Relaxed structures from a DFT study of interstitial H in a stack of amorphous SiO2 between TiN(001) electrodes with 1.7 more O per nm²

They can include metastable forms and reference structures, such as a clean host or a free molecule. Learned potentials proposed many of the starting structures, and made any amorphous part.

A periodic cell (HN65O92Si44Ti65), relaxed in r2SCAN:
267
Lattice="10.79 0 0 0 10.79 0 -0.142 -1.2255 29.3194" pbc="T T T"
N 3.228 2.691 0.033
N 4.896 5.169 0.024
N 2.391 6.875 0.024
N 4.009 9.331 0.038
N 1.544 0.218 0.108
Ti 3.628 0.566 0.099
N 5.736 1.028 0.106
Ti 7.817 1.378 0.13
N 9.921 1.859 0.093
Ti 9.577 3.957 0.098
N 0.769 4.347 0.053
N 9.028 6.028 0.134
Ti 4.428 7.306 0.057
N 6.575 7.697 0.095
N 10.674 8.517 0.127
N 8.241 10.176 0.051
Ti 1.194 2.276 0.2
Ti 2.813 4.767 0.158
Ti 8.641 8.118 0.208
Ti 10.283 10.601 0.219
N 3.659 0.619 2.148
Ti 3.305 2.693 2.148
N 5.334 3.118 2.111
N 2.827 4.778 2.138
Ti 4.932 5.183 2.13
N 6.975 5.596 2.118
N 4.471 7.256 2.135
N 1.986 8.923 2.136
N 6.133 9.752 2.14
Ti 1.592 0.159 2.201
Ti 5.726 1.04 2.157
N 7.798 1.465 2.153
Ti 9.867 1.895 2.202
N 1.177 2.284 2.166
N 9.451 3.942 2.151
Ti 0.716 4.391 2.187
Ti 9.035 5.986 2.186
N 0.33 6.434 2.152
Ti 2.408 6.898 2.162
Ti 6.523 7.651 2.176
N 8.629 8.092 2.188
Ti 10.748 8.479 2.212
Ti 4.041 9.334 2.15
Ti 8.193 10.187 2.196
N 10.286 10.583 2.194
Ti 7.376 3.535 2.266
Ti 3.667 0.626 4.234
N 1.585 0.2 4.291
N 5.719 1.032 4.27
Ti 7.788 1.43 4.295
N 9.88 1.869 4.313
Ti 1.182 2.281 4.307
N 3.24 2.696 4.259
Ti 5.289 3.118 4.301
N 7.389 3.538 4.282
Ti 9.478 3.958 4.261
N 0.749 4.366 4.292
Ti 2.824 4.777 4.253
N 4.894 5.191 4.257
Ti 6.953 5.617 4.251
N 9.044 6.016 4.299
Ti 0.336 6.436 4.296
N 2.398 6.857 4.277
Ti 4.472 7.263 4.277
N 6.546 7.683 4.287
Ti 8.629 8.09 4.309
N 10.714 8.491 4.295
Ti 1.985 8.922 4.343
N 4.062 9.341 4.279
Ti 6.148 9.745 4.287
N 8.209 10.158 4.296
Ti 10.281 10.561 4.299
Ti 9.873 1.882 6.346
N 10.287 -0.216 6.414
Ti 1.61 0.202 6.401
N 3.659 0.636 6.434
Ti 5.716 1.031 6.383
N 7.801 1.46 6.426
N 1.153 2.28 6.375
Ti 3.206 2.686 6.355
N 5.314 3.125 6.394
Ti 7.427 3.563 6.393
Ti 0.69 4.359 6.408
N 2.816 4.777 6.396
Ti 4.926 5.215 6.384
N 6.967 5.603 6.442
Ti 9.019 5.967 6.414
Ti 2.414 6.853 6.389
N 4.472 7.272 6.413
Ti 6.535 7.657 6.39
N 8.627 8.075 6.408
Ti 10.711 8.484 6.396
N 1.998 8.921 6.431
Ti 4.079 9.366 6.401
N 6.141 9.75 6.414
Ti 8.194 10.164 6.391
N 9.456 3.924 6.47
N 0.325 6.423 6.45
Ti 7.732 1.434 8.417
Ti 1.255 2.285 8.388
N 3.226 2.736 8.394
Ti 5.285 3.135 8.367
N 0.725 4.305 8.45
Ti 2.84 4.77 8.413
Ti 4.463 7.277 8.444
Ti 8.616 8.054 8.401
Ti 2.005 8.944 8.447
Ti 10.264 10.435 8.427
N 1.588 0.196 8.486
N 5.745 1.064 8.519
N 7.373 3.54 8.517
N 4.874 5.198 8.528
N 9.023 6.025 8.548
N 2.437 6.85 8.498
N 6.541 7.671 8.453
N 10.7 8.477 8.545
N 4.06 9.393 8.497
N 8.228 10.159 8.48
Ti 0.37 6.439 8.631
Ti 6.161 9.768 8.563
Ti 3.704 0.691 8.683
Ti 6.892 5.629 8.738
Ti 9.385 4.089 8.796
N 9.818 1.77 9.028
O 6.338 9.62 10.448
O 1.151 2.082 10.535
O 0.627 6.081 10.476
O 3.651 1.416 10.585
Si 10.421 1.459 10.592
O 6.804 5.83 10.634
O 10.488 -0.216 10.693
O 9.326 4.15 10.729
O 2.651 4.092 10.872
O 4.156 8.037 10.924
O 1.746 8.77 10.95
Si 2.619 2.445 11.222
Si 1.526 5.204 11.454
Si 5.439 8.933 11.525
Si 0.655 9.716 11.709
O 8.534 7.528 11.797
Si 2.822 7.851 11.839
Si 7.143 6.642 11.947
O 9.862 2.014 12.007
Si 9.886 3.662 12.144
O 2.455 6.33 12.185
O 0.578 4.305 12.416
O 6.1 7.775 12.43
O 1.405 0.027 12.571
O 4.914 10.079 12.55
O 10.668 8.745 12.703
O 2.527 2.286 12.863
Si 9.348 7.957 13.122
O 7.284 5.739 13.302
O 2.999 8.539 13.307
O 9.118 3.964 13.553
Si 2.038 0.985 13.689
Si 4.047 9.667 13.833
O 9.723 6.571 13.892
Si 8.617 5.38 14.122
O 8.541 8.935 14.157
O 3.265 0.179 14.397
O 0.911 1.248 14.832
O 5.005 9.027 14.963
O 8.362 5.411 15.737
Si 8.707 9.272 15.732
O 9.968 -0.494 15.977
Si 0.411 0.566 16.213
O 7.214 9.717 16.312
Si 5.65 9.188 16.415
O 9.177 7.907 16.468
Si 9.126 6.343 16.812
O 1.801 0.06 16.937
O 10.616 5.712 17.061
O 4.532 -0.688 17.223
O 10.543 1.682 17.176
O 5.692 7.731 17.172
Si 3.014 -0.54 17.827
O 2.388 8.745 18.106
O 8.44 6.281 18.277
Si 0.492 5.232 18.44
O 1.962 5.986 18.509
O 0.545 3.631 18.648
Si 10.528 2.198 18.692
Si 5.623 7.333 18.735
O 6.084 5.782 18.978
Si 2.562 7.448 19.008
O 3.276 0.345 19.179
O 8.981 2.281 19.212
O 4.11 7.221 19.3
O 6.309 8.592 19.523
O 0.55 1.175 19.646
O 6.883 0.539 19.741
O 10.489 5.759 19.76
Si 8.96 6.288 19.806
O 6.651 3.191 19.976
H 2.521 5.113 19.98
Si 7.688 1.917 20.148
Si 6.526 4.797 20.195
O 8.961 7.756 20.406
Si 6.368 -0.854 20.468
O 1.89 7.716 20.471
O 7.986 5.312 20.659
Si 3.472 0.27 20.801
O 10.148 -0.82 20.9
O 4.842 -0.615 21.037
Si 0.505 0.319 21.027
O 2.532 5.174 20.961
O 2.003 -0.28 21.305
O 5.363 5.089 21.305
Si 9.024 8.953 21.479
O 7.527 9.59 21.566
O 3.68 1.65 21.652
O 8.2 1.694 21.67
Si 2.016 6.715 21.704
Si 3.958 5.185 22.01
O 0.02 1.315 22.194
O 0.703 6.617 22.535
O 3.427 6.639 22.533
Si 9.355 1.663 22.828
O 3.619 3.98 22.94
O 9.531 8.385 22.901
Si 3.686 2.358 23.133
O 9.13 5.826 23.164
O 9.502 3.175 23.357
Si 10.188 7.009 23.457
O 7.09 4.088 23.693
O 5.159 2.165 23.806
O 2.313 2.076 23.931
Si 8.666 4.454 23.901
O 9.037 0.55 23.976
Si 6.132 3.155 24.664
O -0.019 7.195 24.933
O 1.781 9.193 25.027
O 3.858 0.138 25.097
Si 1.428 2.173 25.306
O 0.308 1.021 25.421
O 5.132 4.165 25.439
O 9.075 4.728 25.42
Si 9.694 0.205 25.462
O 0.661 3.571 25.496
O 4.147 8.244 25.497
O 7.158 2.409 25.646
O 6.272 6.59 25.555
Si 3.216 9.531 25.682
O 10.099 9.475 25.841
Si 0.573 8.423 25.853
Si 10.22 4.158 26.411
Si 5.789 5.266 26.431
Si 5.288 7.58 26.424
O 2.49 1.962 26.512
O 8.614 0.614 26.602
Si 3.744 0.92 26.58
Si 7.963 2.082 27.029
O 3.233 -0.566 27.225
O 5.001 1.591 27.23
O 9.401 2.942 27.188
O 4.629 6.201 27.211
O 1.231 7.985 27.231
O 6.877 4.604 27.353
O 0.004 5.229 27.403
O 5.989 8.61 27.374
N 7.377 2.117 28.646
Ti 1.731 7.719 29.136
Ti 5.105 1.85 29.192
Ti 6.829 4.492 29.29
Ti 0.188 5.242 29.292
Ti 6.05 8.528 29.303

A periodic cell (HN65O92Si44Ti65), relaxed in r2SCAN:
267
Lattice="10.79 0 0 0 10.79 0 -0.142 -1.2255 29.3194" pbc="T T T"
N 3.227 2.691 0.035
N 4.895 5.169 0.025
N 2.389 6.877 0.022
N 4.006 9.331 0.038
N 1.544 0.217 0.106
Ti 3.626 0.564 0.098
N 5.735 1.028 0.107
Ti 7.815 1.379 0.13
N 9.92 1.859 0.093
Ti 9.575 3.956 0.097
N 0.768 4.347 0.052
N 9.027 6.028 0.135
Ti 4.426 7.307 0.054
N 6.575 7.698 0.096
N 10.674 8.517 0.127
N 8.24 10.177 0.051
Ti 1.194 2.278 0.199
Ti 2.812 4.767 0.157
Ti 8.64 8.118 0.208
Ti 10.282 10.603 0.219
N 3.658 0.62 2.148
Ti 3.304 2.694 2.149
N 5.333 3.119 2.111
N 2.826 4.78 2.137
Ti 4.931 5.184 2.129
N 6.975 5.598 2.119
N 4.47 7.257 2.133
N 1.986 8.924 2.136
Ti 4.04 9.335 2.149
N 6.132 9.753 2.139
Ti 1.592 0.159 2.2
Ti 5.725 1.041 2.157
N 7.798 1.466 2.152
Ti 9.867 1.896 2.203
N 1.177 2.285 2.165
N 9.451 3.944 2.151
Ti 0.715 4.393 2.186
Ti 9.035 5.987 2.186
N 0.329 6.435 2.151
Ti 2.407 6.899 2.161
Ti 6.523 7.653 2.177
N 8.629 8.093 2.187
Ti 10.749 8.48 2.211
Ti 8.193 10.188 2.196
N 10.286 10.584 2.193
Ti 7.376 3.537 2.265
Ti 3.666 0.628 4.234
N 1.585 0.202 4.291
N 5.719 1.035 4.27
Ti 7.788 1.433 4.294
N 9.88 1.871 4.313
Ti 1.183 2.284 4.307
N 3.241 2.699 4.259
Ti 5.289 3.12 4.3
N 7.389 3.54 4.282
Ti 9.479 3.961 4.26
N 0.75 4.369 4.291
Ti 2.824 4.78 4.253
N 4.894 5.194 4.257
Ti 6.953 5.619 4.253
N 9.044 6.019 4.299
Ti 0.337 6.438 4.295
N 2.399 6.859 4.276
Ti 4.472 7.265 4.275
N 6.546 7.686 4.285
Ti 8.63 8.092 4.308
N 10.715 8.493 4.295
Ti 1.986 8.925 4.345
N 4.062 9.343 4.278
Ti 6.147 9.747 4.287
N 8.21 10.16 4.295
Ti 10.283 10.564 4.298
Ti 9.874 1.885 6.342
N 10.289 -0.213 6.414
Ti 1.61 0.205 6.402
N 3.66 0.64 6.435
Ti 5.718 1.036 6.383
N 7.803 1.464 6.425
N 1.153 2.284 6.376
Ti 3.207 2.69 6.355
N 5.315 3.129 6.394
Ti 7.429 3.566 6.393
Ti 0.691 4.362 6.409
N 2.816 4.78 6.396
Ti 4.926 5.218 6.384
N 6.968 5.606 6.443
Ti 9.022 5.97 6.413
Ti 2.414 6.856 6.388
N 4.473 7.276 6.412
Ti 6.537 7.662 6.386
N 8.629 8.079 6.406
Ti 10.713 8.488 6.396
N 1.999 8.925 6.431
Ti 4.08 9.37 6.4
N 6.142 9.754 6.412
Ti 8.196 10.169 6.389
N 9.457 3.927 6.47
N 0.326 6.427 6.45
Ti 10.267 -0.351 8.427
Ti 7.735 1.439 8.418
Ti 1.256 2.289 8.389
N 3.227 2.741 8.395
Ti 5.287 3.14 8.367
Ti 2.842 4.775 8.412
Ti 4.465 7.281 8.441
N 6.542 7.68 8.445
Ti 8.619 8.06 8.397
Ti 2.008 8.947 8.445
N 1.589 0.2 8.489
N 5.747 1.069 8.518
N 7.375 3.545 8.518
N 0.726 4.309 8.452
N 4.875 5.203 8.529
N 9.027 6.03 8.547
N 2.439 6.854 8.497
N 10.703 8.481 8.547
N 4.063 9.396 8.498
N 8.231 10.163 8.478
Ti 0.371 6.443 8.631
Ti 6.163 9.772 8.557
Ti 3.706 0.695 8.678
Ti 6.896 5.637 8.723
Ti 9.386 4.093 8.795
N 9.817 1.77 9.037
O 6.346 9.628 10.443
O 1.155 2.087 10.538
O 0.631 6.091 10.481
O 3.659 1.429 10.587
Si 10.427 1.46 10.598
O 6.814 5.875 10.621
O 10.494 -0.217 10.704
O 9.324 4.155 10.733
O 2.65 4.104 10.876
O 4.165 8.042 10.934
O 1.758 8.767 10.966
Si 2.623 2.456 11.219
Si 1.527 5.215 11.46
Si 5.443 8.951 11.522
Si 0.666 9.715 11.715
O 8.544 7.565 11.822
Si 7.148 6.676 11.938
Si 2.837 7.855 11.858
O 9.871 2.018 12.014
Si 9.887 3.667 12.145
O 2.456 6.337 12.202
O 0.576 4.315 12.422
O 6.112 7.807 12.44
O 4.915 10.105 12.539
O 1.425 0.029 12.567
O 10.692 8.751 12.729
O 2.531 2.298 12.864
Si 9.37 7.964 13.145
O 7.274 5.743 13.272
O 3.036 8.541 13.328
O 9.11 3.964 13.555
Si 2.052 0.99 13.681
Si 4.075 9.689 13.837
O 9.718 6.561 13.898
Si 8.594 5.381 14.104
O 8.604 8.944 14.216
O 3.276 0.193 14.402
O 0.914 1.241 14.825
O 5.067 9.096 14.966
O 8.283 5.429 15.713
Si 8.774 9.242 15.796
O 10.011 -0.485 16.087
Si 0.465 0.582 16.226
Si 5.687 9.198 16.435
O 7.279 9.671 16.377
O 9.287 7.854 16.485
Si 9.079 6.289 16.814
O 1.86 0.127 16.953
O 10.477 5.443 17.079
O 4.583 -0.659 17.247
O 10.637 1.773 17.177
O 5.677 7.727 17.157
Si 3.067 -0.493 17.854
O 2.414 8.83 18.158
O 1.848 6.168 18.305
O 8.398 6.306 18.277
Si 0.494 5.333 18.448
Si 10.521 2.095 18.723
Si 5.589 7.308 18.717
O 0.726 3.615 18.831
O 6.051 5.756 18.929
Si 2.535 7.485 19.013
O 3.31 0.413 19.196
O 9.004 2.27 19.207
O 4.08 7.214 19.273
O 6.305 8.555 19.515
H 1.302 3.605 19.63
O 6.913 0.503 19.719
O 0.58 1.141 19.673
O 10.415 5.683 19.753
Si 8.89 6.267 19.816
O 6.664 3.158 19.913
Si 7.676 1.892 20.143
Si 6.441 4.76 20.16
O 1.798 7.676 20.438
O 8.974 7.727 20.42
Si 6.378 9.9 20.452
O 7.895 5.307 20.652
Si 3.498 0.265 20.816
O 10.155 -0.847 20.903
O 2.389 5.094 20.893
O 4.862 -0.626 21.025
Si 0.526 0.263 21.072
O 5.231 4.951 21.202
O 2.028 -0.312 21.304
Si 9.027 8.925 21.492
Si 1.95 6.567 21.604
O 7.535 9.569 21.554
O 3.68 1.632 21.674
O 8.214 1.679 21.652
Si 3.778 5.101 21.857
O 0.024 1.294 22.196
O 3.385 6.599 22.415
O 0.647 6.579 22.486
Si 9.355 1.656 22.832
O 3.587 3.961 22.931
O 9.524 8.379 22.918
Si 3.674 2.365 23.147
O 9.092 5.829 23.174
O 9.5 3.175 23.333
Si 10.191 6.988 23.444
O 7.082 4.065 23.69
O 5.142 2.155 23.828
O 2.303 2.043 23.943
Si 8.652 4.446 23.897
O 9.031 0.546 23.976
Si 6.119 3.151 24.669
O -0.006 7.181 24.918
O 1.777 9.199 25.039
O 3.863 0.127 25.107
Si 1.424 2.155 25.315
O 0.297 1.007 25.425
O 9.07 4.703 25.416
Si 9.685 0.191 25.468
O 0.658 3.553 25.505
O 5.13 4.161 25.456
O 4.143 8.234 25.503
O 7.152 2.405 25.65
O 6.282 6.588 25.569
Si 3.216 9.522 25.686
Si 0.569 8.41 25.844
O 10.089 9.458 25.838
Si 10.216 4.146 26.411
Si 5.791 5.264 26.436
Si 5.289 7.576 26.426
O 2.48 1.942 26.526
O 8.604 0.604 26.604
Si 3.744 0.91 26.585
Si 7.956 2.076 27.03
O 3.239 -0.576 27.234
O 4.997 1.589 27.236
O 9.398 2.932 27.195
O 4.632 6.199 27.219
O 1.222 7.974 27.228
O 6.881 4.603 27.359
O -0.005 5.224 27.401
O 5.986 8.611 27.376
N 7.374 2.113 28.649
Ti 1.726 7.718 29.122
Ti 5.104 1.851 29.193
Ti 6.828 4.494 29.289
Ti 0.186 5.241 29.288
Ti 6.051 8.529 29.3

A periodic cell (HN65O92Si44Ti65), relaxed in r2SCAN:
267
Lattice="10.79 0 0 0 10.79 0 -0.142 -1.2255 29.3194" pbc="T T T"
N 3.236 2.706 0.048
N 4.906 5.177 0.035
N 2.397 6.903 0.025
Ti 4.43 7.334 0.034
N 4.003 9.344 0.037
N 8.253 10.19 0.048
N 1.552 0.219 0.105
Ti 3.627 0.576 0.076
N 5.747 1.046 0.109
Ti 7.837 1.4 0.11
N 9.931 1.876 0.097
Ti 9.583 3.972 0.077
N 0.78 4.363 0.054
N 6.588 7.72 0.11
N 10.694 8.531 0.131
Ti 1.199 2.297 0.184
Ti 2.821 4.771 0.15
N 9.035 6.049 0.15
Ti 8.648 8.136 0.206
Ti 10.292 10.618 0.212
N 3.67 0.632 2.137
Ti 5.738 1.054 2.149
N 7.811 1.481 2.143
N 5.344 3.132 2.112
N 9.463 3.957 2.14
N 2.838 4.794 2.132
Ti 4.944 5.195 2.124
N 6.985 5.611 2.114
N 4.481 7.27 2.127
Ti 4.046 9.348 2.146
N 6.143 9.768 2.138
Ti 1.605 0.163 2.198
Ti 9.881 1.911 2.199
N 1.188 2.296 2.155
Ti 3.312 2.705 2.15
Ti 0.727 4.41 2.186
Ti 9.047 6.001 2.19
N 0.343 6.449 2.151
Ti 2.419 6.916 2.163
Ti 6.53 7.67 2.181
N 8.643 8.109 2.185
Ti 10.772 8.496 2.215
N 2 8.936 2.165
Ti 8.205 10.203 2.193
N 10.299 10.597 2.19
Ti 7.388 3.549 2.265
Ti 3.682 0.639 4.221
Ti 2.837 4.79 4.244
N 1.599 0.213 4.29
N 5.732 1.046 4.267
Ti 7.802 1.44 4.294
N 9.893 1.882 4.312
Ti 1.196 2.294 4.306
N 3.255 2.709 4.258
Ti 5.301 3.133 4.315
N 7.404 3.55 4.279
Ti 9.494 3.969 4.253
N 0.763 4.379 4.291
N 4.908 5.204 4.258
Ti 6.965 5.632 4.251
N 9.057 6.029 4.3
Ti 0.351 6.45 4.298
N 2.412 6.871 4.281
Ti 4.485 7.276 4.274
N 6.559 7.697 4.289
Ti 8.641 8.107 4.311
N 10.728 8.504 4.297
N 4.076 9.354 4.282
Ti 6.161 9.755 4.286
N 8.223 10.171 4.295
Ti 10.294 10.575 4.293
Ti 2.001 8.936 4.364
Ti 9.888 1.894 6.348
N 10.304 -0.204 6.42
Ti 1.633 0.208 6.404
N 3.676 0.648 6.427
Ti 5.728 1.044 6.381
N 7.815 1.472 6.427
N 1.169 2.292 6.374
Ti 3.225 2.693 6.35
N 5.332 3.139 6.397
Ti 7.448 3.579 6.39
Ti 0.7 4.375 6.408
N 2.832 4.79 6.409
Ti 4.945 5.225 6.387
N 6.982 5.614 6.436
Ti 9.033 5.977 6.407
Ti 2.431 6.87 6.397
N 4.487 7.285 6.429
Ti 6.548 7.663 6.391
N 8.642 8.086 6.414
Ti 10.729 8.494 6.4
N 2.014 8.931 6.448
Ti 4.092 9.384 6.409
N 6.157 9.762 6.417
Ti 8.21 10.176 6.391
N 9.473 3.934 6.459
N 0.34 6.435 6.454
Ti 10.277 -0.346 8.441
Ti 7.758 1.442 8.419
Ti 1.27 2.294 8.391
N 3.245 2.745 8.386
Ti 5.305 3.151 8.366
N 0.74 4.313 8.44
Ti 2.854 4.776 8.434
N 6.558 7.681 8.45
Ti 8.633 8.069 8.409
N 1.615 0.21 8.48
N 5.761 1.076 8.514
N 7.394 3.553 8.516
N 4.892 5.213 8.529
N 9.039 6.03 8.54
N 2.454 6.855 8.499
Ti 4.48 7.284 8.477
N 10.714 8.484 8.544
Ti 2.023 8.96 8.474
N 4.079 9.415 8.492
N 8.245 10.17 8.477
Ti 6.176 9.781 8.591
Ti 3.72 0.716 8.742
Ti 0.381 6.445 8.658
Ti 6.919 5.649 8.792
Ti 9.399 4.09 8.855
N 9.842 1.779 9.016
O 6.355 9.621 10.435
O 1.169 2.093 10.51
O 0.635 6.073 10.462
O 3.654 1.433 10.567
Si 10.448 1.453 10.597
O 6.859 5.855 10.625
O 10.52 -0.219 10.663
O 9.351 4.142 10.725
O 2.663 4.099 10.849
O 4.199 8.037 10.883
O 1.805 8.8 10.906
Si 2.618 2.456 11.249
Si 1.546 5.214 11.464
Si 5.469 8.933 11.541
Si 0.695 9.714 11.707
O 8.563 7.558 11.794
Si 2.871 7.879 11.831
O 9.867 2.014 11.984
Si 7.2 6.654 11.977
O 2.482 6.353 12.137
Si 9.895 3.657 12.179
O 0.596 4.295 12.389
O 6.117 7.758 12.414
O 1.43 0.055 12.528
O 4.954 10.085 12.539
O -0.057 8.687 12.64
O 2.528 2.288 12.86
Si 9.405 7.937 13.146
O 7.323 5.705 13.27
O 3.071 8.556 13.281
O 9.116 3.944 13.551
Si 2.041 0.978 13.717
O 9.767 6.507 13.815
Si 4.118 9.682 13.87
Si 8.634 5.368 14.167
O 8.644 8.92 14.174
O 3.302 0.195 14.356
O 0.902 1.216 14.813
O 5.092 9.076 14.975
O 8.326 5.429 15.73
Si 8.822 9.193 15.796
O 10.102 -0.587 15.996
Si 0.468 0.565 16.27
O 7.32 9.673 16.32
O 9.286 7.793 16.425
Si 5.726 9.224 16.473
O 1.93 0.198 16.918
Si 9.216 6.227 16.874
O 10.578 5.419 17.015
O 10.504 1.665 17.14
O 4.644 -0.556 17.199
O 5.714 7.768 17.191
Si 3.132 -0.39 17.868
O 1.593 6.505 18.221
O 2.535 8.966 18.23
H 1.81 4.215 18.32
O 8.494 6.284 18.307
Si 0.617 5.075 18.448
Si 10.205 2.104 18.678
Si 5.541 7.253 18.733
O 10.419 3.646 18.847
O 6.111 5.74 18.943
Si 2.477 7.544 18.982
O 8.667 1.712 19.075
O 3.383 0.502 19.215
O 4.015 7.076 19.151
O 0.371 1.12 19.585
O 6.171 8.493 19.607
O 10.618 5.813 19.794
Si 9.061 6.166 19.826
O 6.553 0.442 19.912
O 6.577 3.122 19.956
Si 7.476 1.765 20.149
Si 6.519 4.746 20.169
O 8.875 7.61 20.522
O 1.958 7.829 20.513
O 8.025 5.161 20.614
Si 6.184 9.791 20.588
Si 3.412 0.244 20.824
O 10.027 -0.874 20.911
O 2.516 5.224 20.918
Si 0.383 0.28 20.955
O 4.651 -0.789 21.166
O 1.904 -0.235 21.246
O 5.366 5.05 21.28
Si 8.931 8.868 21.49
Si 2.069 6.672 21.609
O 7.421 9.489 21.631
O 3.688 1.59 21.714
O 8.084 1.666 21.684
Si 3.877 5.195 21.86
O -0.075 1.251 22.18
O 3.48 6.662 22.512
O 0.775 6.701 22.55
Si 9.269 1.618 22.784
O 3.673 3.999 22.912
O 9.482 8.377 22.951
Si 3.681 2.411 23.097
O 9.198 5.787 23.157
O 9.444 3.103 23.411
Si 10.237 7.013 23.384
O 7.075 4.121 23.733
O 5.121 2.16 23.877
Si 8.671 4.443 23.861
O 8.977 0.541 24.013
O 2.32 2.105 23.959
Si 6.106 3.176 24.645
O -0.047 7.197 24.933
O 3.863 0.142 25.107
O 1.766 9.223 25.06
Si 1.413 2.187 25.284
O 9.042 4.716 25.419
Si 9.669 0.219 25.454
O 0.277 1.05 25.457
O 0.668 3.591 25.542
O 5.128 4.168 25.497
O 4.134 8.252 25.533
O 6.296 6.615 25.582
O 7.11 2.438 25.694
Si 3.211 9.544 25.668
Si 0.534 8.426 25.797
O 10.095 9.503 25.915
Si 10.197 4.171 26.38
Si 5.8 5.284 26.419
Si 5.294 7.595 26.415
O 2.458 1.96 26.536
O 8.606 0.627 26.648
Si 3.717 0.938 26.553
Si 7.957 2.098 27.016
O 3.24 -0.552 27.238
O 9.386 2.972 27.229
O 4.651 6.222 27.239
O 1.217 7.967 27.208
O 4.967 1.598 27.258
O 6.887 4.656 27.388
O -0.032 5.234 27.42
O 5.995 8.62 27.389
N 7.372 2.145 28.67
Ti 1.716 7.74 28.993
Ti 5.113 1.86 29.143
Ti 6.843 4.51 29.263
Ti 0.194 5.256 29.256
Ti 6.069 8.549 29.273
